Relaxed structures from a DFT study of Ga(iPr)3 adsorbed on α-cristobalite SiO2(101) with 4.9 single silanols per nm²

They can include metastable forms and reference structures, such as a clean host or a free molecule. Learned potentials proposed many of the starting structures, and made any amorphous part.

A slab (C9GaH37O64Si32), relaxed in r2SCAN+rVV10 with the first 40 atoms held:
143
Lattice="12.8567 0 0 -2.0524 12.6918 0 0 0 32" pbc="T T F"
H 7.08 2.814 5
H 3.353 5.987 5
H -0.375 9.16 5
H 8.755 12.333 5
H 1.73 0.184 5.474
H 10.859 3.357 5.474
H 7.132 6.53 5.474
H 3.405 9.703 5.474
O 5.86 1.102 6.332
O 2.133 4.275 6.332
O 11.262 7.448 6.332
O 7.535 10.621 6.332
Si 6.589 2.542 6.355
Si 2.862 5.715 6.355
Si -0.866 8.888 6.355
Si 8.264 12.061 6.355
Si 2.254 0.294 6.843
O 9.267 0.518 6.773
Si 11.383 3.467 6.843
O 5.539 3.691 6.773
Si 7.656 6.64 6.843
O 1.812 6.864 6.773
Si 3.929 9.813 6.843
O 10.941 10.037 6.773
O 0 2.816 6.898
O 9.129 5.989 6.898
O 5.402 9.162 6.898
O 1.675 12.335 6.898
Si 5.232 0.017 7.345
O 2.383 1.84 7.29
Si 1.505 3.19 7.345
O 11.512 5.013 7.29
Si 10.634 6.363 7.345
O 7.785 8.186 7.29
Si 6.907 9.536 7.345
O 4.058 11.358 7.29
O 7.806 2.577 7.414
O 4.078 5.75 7.414
O 0.351 8.923 7.414
O 9.48 12.096 7.414
Si 9.1 1.717 7.851
O 10.407 2.669 7.865
Si 5.381 4.893 7.851
O 6.68 5.85 7.864
Si 1.652 8.068 7.854
O 2.954 9.021 7.862
Si 10.779 11.239 7.854
O -0.774 12.193 7.864
O 5.289 0.664 8.815
O 1.497 3.795 8.847
O 10.654 6.995 8.827
O 6.929 10.176 8.824
O 8.859 1.137 9.338
O 5.203 4.324 9.353
O 1.471 7.52 9.364
O 10.585 10.678 9.357
Si 4.596 0.391 10.234
O 5.492 8.493 10.237
O 1.748 11.673 10.179
O 0.016 2.182 10.313
Si 0.849 3.571 10.311
O 9.229 5.305 10.25
Si 9.99 6.735 10.271
Si 6.264 9.918 10.265
O 3.564 1.596 10.536
O 8.959 7.934 10.604
O 5.233 11.112 10.606
O -0.113 4.812 10.675
Si 9.362 1.31 10.867
Si 5.686 4.525 10.887
Si 1.946 7.735 10.9
Si 11.054 10.868 10.896
O 10.824 0.652 11.027
O 7.154 3.914 11.138
O 3.413 7.113 11.145
O -0.318 10.278 11.121
O 9.515 2.868 11.262
O 5.779 6.084 11.289
O 2.067 9.3 11.293
Si 1.224 10.673 11.35
O -1.702 12.426 11.319
O 5.73 0.406 11.383
Si 12.334 1.095 11.392
O 2.038 3.539 11.414
Si 8.708 4.261 11.387
O 11.147 6.774 11.397
Si 4.963 7.472 11.388
O 7.427 9.94 11.389
Si 3.384 2.704 11.696
Si 8.739 9.064 11.747
O 8.319 0.537 11.835
O 4.627 3.72 11.811
Si -0.371 5.958 11.796
O 0.886 6.973 11.847
O 10.02 10.049 11.832
Si 4.996 12.233 11.754
O 12.461 1.79 12.849
O 5.189 8.173 12.842
O 1.43 11.449 12.778
O 8.94 4.933 12.851
H 3.273 0.909 13.064
O 3.24 1.879 13.111
H 9.831 4.858 13.218
O -0.726 5.328 13.246
H 6.086 8.112 13.199
O 8.382 8.357 13.169
H 2.313 11.378 13.169
O 4.631 11.508 13.164
H 4.982 10.623 13.316
H 8.8 7.513 13.371
H 2.985 5.254 13.532
H -0.072 1.279 13.598
H 5.933 1.858 13.727
H -0.062 4.793 13.703
H 1.2 3.608 14.14
H 1.433 0.138 14.276
H 1.725 6.139 14.393
C 2.467 5.336 14.492
H 5.228 4.064 14.609
C 6.121 2.126 14.77
H 7.162 2.473 14.831
C 1.843 4.012 14.94
Ga 3.248 2.595 15.184
H 3.206 5.68 15.223
C 5.147 3.191 15.268
C 1.369 0.319 15.355
H 6.055 1.207 15.362
H 0.559 1.034 15.55
H 3.474 0.101 15.656
H -0.99 12.06 15.81
C 2.693 0.825 15.929
H 0.246 4.996 16.079
C 1.003 4.21 16.204
H 0.483 3.297 16.503
C 5.509 3.636 16.687
H 6.534 4.023 16.736
H 1.629 4.517 17.048
H 4.846 4.422 17.06
H 5.453 2.801 17.393
C 2.622 0.879 17.457
H 1.873 1.6 17.797
H 3.577 1.171 17.902
H 0.293 12.599 17.884

A slab (C9GaH37O64Si32), relaxed in r2SCAN+rVV10 with the first 40 atoms held:
143
Lattice="12.8567 0 0 -2.0524 12.6918 0 0 0 32" pbc="T T F"
H 7.08 2.814 5
H 3.353 5.987 5
H -0.375 9.16 5
H 8.755 12.333 5
H 1.73 0.184 5.474
H 10.859 3.357 5.474
H 7.132 6.53 5.474
H 3.405 9.703 5.474
O 5.86 1.102 6.332
O 2.133 4.275 6.332
O 11.262 7.448 6.332
O 7.535 10.621 6.332
Si 6.589 2.542 6.355
Si 2.862 5.715 6.355
Si -0.866 8.888 6.355
Si 8.264 12.061 6.355
Si 2.254 0.294 6.843
O 9.267 0.518 6.773
Si 11.383 3.467 6.843
O 5.539 3.691 6.773
Si 7.656 6.64 6.843
O 1.812 6.864 6.773
Si 3.929 9.813 6.843
O 10.941 10.037 6.773
O 0 2.816 6.898
O 9.129 5.989 6.898
O 5.402 9.162 6.898
O 1.675 12.335 6.898
Si 5.232 0.017 7.345
O 2.383 1.84 7.29
Si 1.505 3.19 7.345
O 11.512 5.013 7.29
Si 10.634 6.363 7.345
O 7.785 8.186 7.29
Si 6.907 9.536 7.345
O 4.058 11.358 7.29
O 7.806 2.577 7.414
O 4.078 5.75 7.414
O 0.351 8.923 7.414
O 9.48 12.096 7.414
Si 9.108 1.72 7.851
O 10.408 2.678 7.862
Si 5.378 4.889 7.85
O 6.677 5.85 7.864
Si 1.653 8.068 7.853
O 2.955 9.022 7.863
Si 10.776 11.237 7.851
O -0.775 12.188 7.865
O 5.26 0.651 8.825
O 1.517 3.83 8.827
O 10.672 7.009 8.819
O 6.894 10.165 8.835
O 5.188 4.29 9.338
O 10.538 10.658 9.339
O 8.938 1.151 9.351
O 1.489 7.512 9.362
O 9.156 5.373 10.204
Si 9.97 6.771 10.244
O 1.717 11.711 10.244
Si 4.579 0.423 10.265
O 0.088 2.165 10.264
Si 0.859 3.589 10.278
O 5.444 8.571 10.342
Si 6.248 9.981 10.299
O 8.964 7.995 10.548
O 3.564 1.642 10.569
O -0.162 4.795 10.617
O 5.267 11.208 10.648
Si 9.416 1.397 10.88
Si 5.659 4.508 10.871
Si 1.921 7.734 10.907
Si 11.047 10.851 10.864
O -0.339 10.219 11.029
O 7.136 3.92 11.131
O 10.873 0.767 11.154
O 9.545 2.971 11.222
O 5.761 6.088 11.198
O 3.386 7.125 11.214
O -1.674 12.412 11.246
O 2.034 9.295 11.306
O 5.728 0.452 11.399
Si 12.429 1.113 11.393
O 2.024 3.618 11.402
Si 8.679 4.324 11.352
O 11.109 6.765 11.392
Si 4.945 7.458 11.403
O 7.433 9.98 11.403
Si 1.177 10.665 11.36
Si 3.34 2.738 11.743
Si -0.41 5.929 11.749
Si 8.74 9.084 11.726
O 8.343 0.665 11.835
O 4.614 3.733 11.828
O 0.849 6.939 11.818
O 10.021 10.063 11.842
Si 5.027 12.347 11.789
O 8.904 5.023 12.809
O 1.314 11.412 12.799
O -0.185 1.756 12.866
O 5.247 8.012 12.927
O 3.006 1.976 13.142
H 6.194 8.107 13.134
O 8.361 8.304 13.107
H 0.725 1.729 13.191
H 9.792 4.937 13.181
O -0.75 5.25 13.188
H 8.727 7.422 13.245
O 4.739 11.715 13.244
H 3.375 1.092 13.262
H 3.133 5.624 13.332
H -0.212 4.509 13.482
H 1.819 10.95 13.483
H 3.101 9.761 13.845
H 5.447 11.31 13.756
H 5.784 5.448 13.993
H 1.386 7.943 13.98
H 6.773 10.072 14.261
C 2.97 5.454 14.401
H 2.904 4.367 14.543
H 1.999 5.885 14.651
H 0.685 9.396 14.694
C 1.493 8.657 14.795
C 2.873 9.316 14.825
C 5.407 5.29 15.009
H 5.273 4.208 15.127
Ga 4.382 8.013 15.054
C 4.098 6.045 15.249
C 6.636 10.018 15.347
H 6.875 7.907 15.476
H 6.196 5.603 15.697
H 1.298 8.117 15.726
H 5.961 10.819 15.667
C 6.131 8.649 15.796
H 7.617 10.252 15.78
H 2.09 11.139 15.756
C 2.907 10.415 15.89
H 3.84 10.978 15.887
H 3.825 5.907 16.305
H 2.776 9.997 16.893
C 6.05 8.589 17.324
H 5.758 7.598 17.681
H 5.319 9.305 17.712
H 7.012 8.833 17.791

A slab (C9GaH37O64Si32), relaxed in r2SCAN+rVV10 with the first 40 atoms held:
143
Lattice="12.8567 0 0 -2.0524 12.6918 0 0 0 32" pbc="T T F"
H 7.08 2.814 5
H 3.353 5.987 5
H -0.375 9.16 5
H 8.755 12.333 5
H 1.73 0.184 5.474
H 10.859 3.357 5.474
H 7.132 6.53 5.474
H 3.405 9.703 5.474
O 5.86 1.102 6.332
O 2.133 4.275 6.332
O 11.262 7.448 6.332
O 7.535 10.621 6.332
Si 6.589 2.542 6.355
Si 2.862 5.715 6.355
Si -0.866 8.888 6.355
Si 8.264 12.061 6.355
Si 2.254 0.294 6.843
O 9.267 0.518 6.773
Si 11.383 3.467 6.843
O 5.539 3.691 6.773
Si 7.656 6.64 6.843
O 1.812 6.864 6.773
Si 3.929 9.813 6.843
O 10.941 10.037 6.773
O 0 2.816 6.898
O 9.129 5.989 6.898
O 5.402 9.162 6.898
O 1.675 12.335 6.898
Si 5.232 0.017 7.345
O 2.383 1.84 7.29
Si 1.505 3.19 7.345
O 11.512 5.013 7.29
Si 10.634 6.363 7.345
O 7.785 8.186 7.29
Si 6.907 9.536 7.345
O 4.058 11.358 7.29
O 7.806 2.577 7.414
O 4.078 5.75 7.414
O 0.351 8.923 7.414
O 9.48 12.096 7.414
Si 10.78 11.236 7.849
Si 9.108 1.72 7.853
O 10.408 2.678 7.863
Si 5.373 4.891 7.851
O 6.68 5.842 7.865
Si 1.653 8.066 7.851
O 2.953 9.023 7.862
O -0.777 12.196 7.863
O 5.267 0.664 8.819
O 1.498 3.829 8.829
O 10.644 6.987 8.832
O 6.923 10.178 8.825
O 5.133 4.318 9.342
O 10.596 10.635 9.336
O 8.955 1.146 9.357
O 1.48 7.5 9.352
Si 4.564 0.427 10.244
O 5.49 8.504 10.249
O 1.7 11.72 10.207
O 0.015 2.237 10.297
Si 0.831 3.641 10.282
O 9.148 5.378 10.278
Si 9.971 6.774 10.281
Si 6.251 9.933 10.268
O 3.556 1.651 10.548
O -0.145 4.872 10.629
O 8.968 8.003 10.592
O 5.216 11.131 10.595
Si 9.374 1.372 10.906
Si 5.633 4.508 10.87
Si 1.953 7.744 10.883
Si 11.062 10.874 10.869
O 7.099 3.87 11.041
O -0.325 10.277 11.147
O 10.843 0.782 11.239
O 3.413 7.12 11.156
O 2.079 9.317 11.229
O -1.684 12.458 11.17
O 9.472 2.939 11.28
O 5.77 6.069 11.259
O 5.706 0.425 11.39
Si 12.404 1.131 11.382
O 2.006 3.626 11.397
Si 8.618 4.306 11.374
O 11.125 6.799 11.411
Si 4.969 7.465 11.389
O 7.407 9.976 11.4
Si 1.221 10.676 11.36
Si 3.32 2.741 11.722
Si 8.735 9.117 11.747
Si 4.982 12.26 11.736
O 8.3 0.569 11.807
O 4.595 3.726 11.841
Si -0.38 5.994 11.786
O 0.882 7.005 11.836
O 10.001 10.12 11.823
O 8.765 5.008 12.831
O 1.455 11.378 12.813
O -0.108 1.72 12.883
O 5.214 8.135 12.852
H 0.843 1.813 13.076
O 2.93 1.967 13.105
O -0.663 5.338 13.233
H 6.121 8.095 13.186
O 8.398 8.398 13.168
H 2.351 11.309 13.172
O 4.644 11.557 13.165
H 3.302 1.09 13.26
H 8.854 7.576 13.377
H 5.077 10.722 13.372
H 9.243 4.522 13.514
H 10.36 3.018 13.71
H 0.037 4.894 13.723
H 9.084 12.01 13.768
H -1.257 11.894 13.928
H 8.926 0.964 14.186
H 1.301 3.621 14.415
H 8.052 2.464 14.502
H 10.855 10.412 14.525
C 10.226 2.643 14.736
C 10.944 11.49 14.706
C 9.576 12.171 14.738
C 8.916 1.857 14.81
Ga 11.829 1.456 14.939
C 1.072 3.531 15.484
H 1.427 1.428 15.572
H 9.25 4.411 15.599
H 11.011 4.524 15.557
C 10.181 3.832 15.702
H 8.602 10.455 15.665
H -1.39 11.615 15.659
H 8.719 1.535 15.837
H 0.314 4.274 15.752
C 8.695 11.538 15.817
H 7.687 11.957 15.829
C 0.622 2.119 15.855
H 1.991 3.816 16.011
H 10.203 3.498 16.743
H 9.121 11.681 16.815
C 0.425 2.007 17.37
H 0.165 0.99 17.677
H -0.376 2.667 17.717
H 1.331 2.291 17.919

A slab (C9GaH37O64Si32), relaxed in r2SCAN+rVV10 with the first 40 atoms held:
143
Lattice="12.8567 0 0 -2.0524 12.6918 0 0 0 32" pbc="T T F"
H 7.08 2.814 5
H 3.353 5.987 5
H -0.375 9.16 5
H 8.755 12.333 5
H 1.73 0.184 5.474
H 10.859 3.357 5.474
H 7.132 6.53 5.474
H 3.405 9.703 5.474
O 5.86 1.102 6.332
O 2.133 4.275 6.332
O 11.262 7.448 6.332
O 7.535 10.621 6.332
Si 6.589 2.542 6.355
Si 2.862 5.715 6.355
Si -0.866 8.888 6.355
Si 8.264 12.061 6.355
Si 2.254 0.294 6.843
O 9.267 0.518 6.773
Si 11.383 3.467 6.843
O 5.539 3.691 6.773
Si 7.656 6.64 6.843
O 1.812 6.864 6.773
Si 3.929 9.813 6.843
O 10.941 10.037 6.773
O 0 2.816 6.898
O 9.129 5.989 6.898
O 5.402 9.162 6.898
O 1.675 12.335 6.898
Si 5.232 0.017 7.345
O 2.383 1.84 7.29
Si 1.505 3.19 7.345
O 11.512 5.013 7.29
Si 10.634 6.363 7.345
O 7.785 8.186 7.29
Si 6.907 9.536 7.345
O 4.058 11.358 7.29
O 7.806 2.577 7.414
O 4.078 5.75 7.414
O 0.351 8.923 7.414
O 9.48 12.096 7.414
Si 5.378 4.89 7.849
Si 9.108 1.72 7.851
O 10.408 2.677 7.862
O 6.677 5.85 7.864
Si 1.653 8.066 7.853
O 2.954 9.023 7.863
Si 10.775 11.237 7.851
O -0.775 12.188 7.865
O 5.247 0.642 8.832
O 1.52 3.831 8.826
O 10.668 7.009 8.819
O 6.901 10.175 8.829
O 5.193 4.292 9.338
O 10.533 10.664 9.342
O 8.934 1.153 9.352
O 1.495 7.496 9.358
O 0.091 2.152 10.249
O 9.158 5.368 10.207
Si 9.968 6.769 10.245
Si 4.572 0.421 10.279
Si 0.851 3.582 10.269
O 5.428 8.574 10.298
Si 6.238 9.982 10.284
O 1.701 11.714 10.267
O 3.567 1.647 10.591
O -0.185 4.778 10.601
O 8.957 7.99 10.551
O 5.257 11.209 10.633
Si 9.408 1.395 10.882
Si 5.66 4.524 10.871
Si 1.918 7.717 10.906
Si 11.036 10.85 10.869
O -0.353 10.213 11.035
O 7.131 3.928 11.145
O 10.869 0.77 11.153
O 9.534 2.967 11.231
O 5.77 6.106 11.183
O 3.389 7.126 11.227
O 2.017 9.281 11.29
O -1.684 12.41 11.262
O 5.723 0.443 11.412
Si 12.424 1.114 11.389
O 2.009 3.623 11.4
Si 8.676 4.326 11.36
O 11.111 6.767 11.389
Si 4.948 7.473 11.382
O 7.414 9.971 11.397
Si 1.164 10.651 11.37
Si 3.335 2.761 11.747
Si -0.418 5.91 11.739
Si 8.724 9.082 11.724
O 8.338 0.654 11.835
O 4.601 3.764 11.823
O 0.851 6.908 11.808
O 10.002 10.064 11.841
Si 5.024 12.333 11.788
O 8.908 5.029 12.814
O 1.304 11.368 12.82
O -0.19 1.784 12.852
O 5.277 8.067 12.884
H 6.227 8.159 13.088
O 8.335 8.309 13.107
H 0.716 1.743 13.188
O 2.999 2.038 13.166
H 9.803 4.962 13.173
O -0.759 5.215 13.17
O 4.748 11.68 13.237
H 8.703 7.429 13.258
H 3.434 1.199 13.355
H -0.315 4.391 13.392
H 1.785 10.889 13.508
H 3.602 5.712 13.747
H 2.933 9.458 13.725
H 5.451 11.244 13.728
H 6.107 5.517 13.971
H 1.413 7.453 14.147
H 6.712 9.938 14.425
H 0.59 8.975 14.495
H 5.303 4.06 14.554
C 5.42 5.136 14.733
C 4.074 5.858 14.73
C 2.769 9.071 14.742
C 1.431 8.332 14.791
Ga 4.331 7.828 14.937
C 6.491 9.838 15.495
H 3.038 4.169 15.64
H 6.785 7.724 15.561
H 1.86 10.867 15.622
H 3.623 10.896 15.616
H 5.923 5.25 15.699
C 2.76 10.241 15.73
C 3.145 5.251 15.784
H 2.145 5.689 15.757
H 1.218 7.993 15.809
H 5.761 10.601 15.781
C 6.001 8.436 15.854
H 7.425 10.087 16.015
H 3.538 5.397 16.796
H 2.746 9.885 16.764
C 5.805 8.315 17.368
H 5.516 7.303 17.665
H 5.025 8.995 17.723
H 6.721 8.566 17.918

The free adsorbate (C9GaH21), relaxed in r2SCAN+rVV10:
31
C9GaH21
Ga 0.024 -0.1 -0.478
C -0.34 -2.148 1.489
C -0.508 -1.958 -0.024
C -1.929 -2.302 -0.461
H -0.995 -1.477 2.054
H -0.601 -3.17 1.791
H 0.685 -1.963 1.821
H 0.193 -2.635 -0.527
H -2.661 -1.633 0.002
H -2.201 -3.325 -0.172
H -2.06 -2.223 -1.543
C 2.188 1.178 0.894
C 1.939 0.423 -0.417
C 2.891 -0.762 -0.553
H 3.23 1.511 0.967
H 1.999 0.544 1.766
H 1.556 2.065 0.992
H 2.117 1.12 -1.245
H 2.767 -1.286 -1.503
H 3.939 -0.443 -0.488
H 2.73 -1.494 0.244
C -0.84 2.56 -1.394
C -1.371 1.289 -0.736
C -2 1.6 0.628
H -1.628 3.316 -1.499
H -0.041 3.012 -0.799
H -0.433 2.372 -2.39
H -2.151 0.857 -1.374
H -1.263 2.009 1.327
H -2.795 2.349 0.535
H -2.44 0.715 1.095
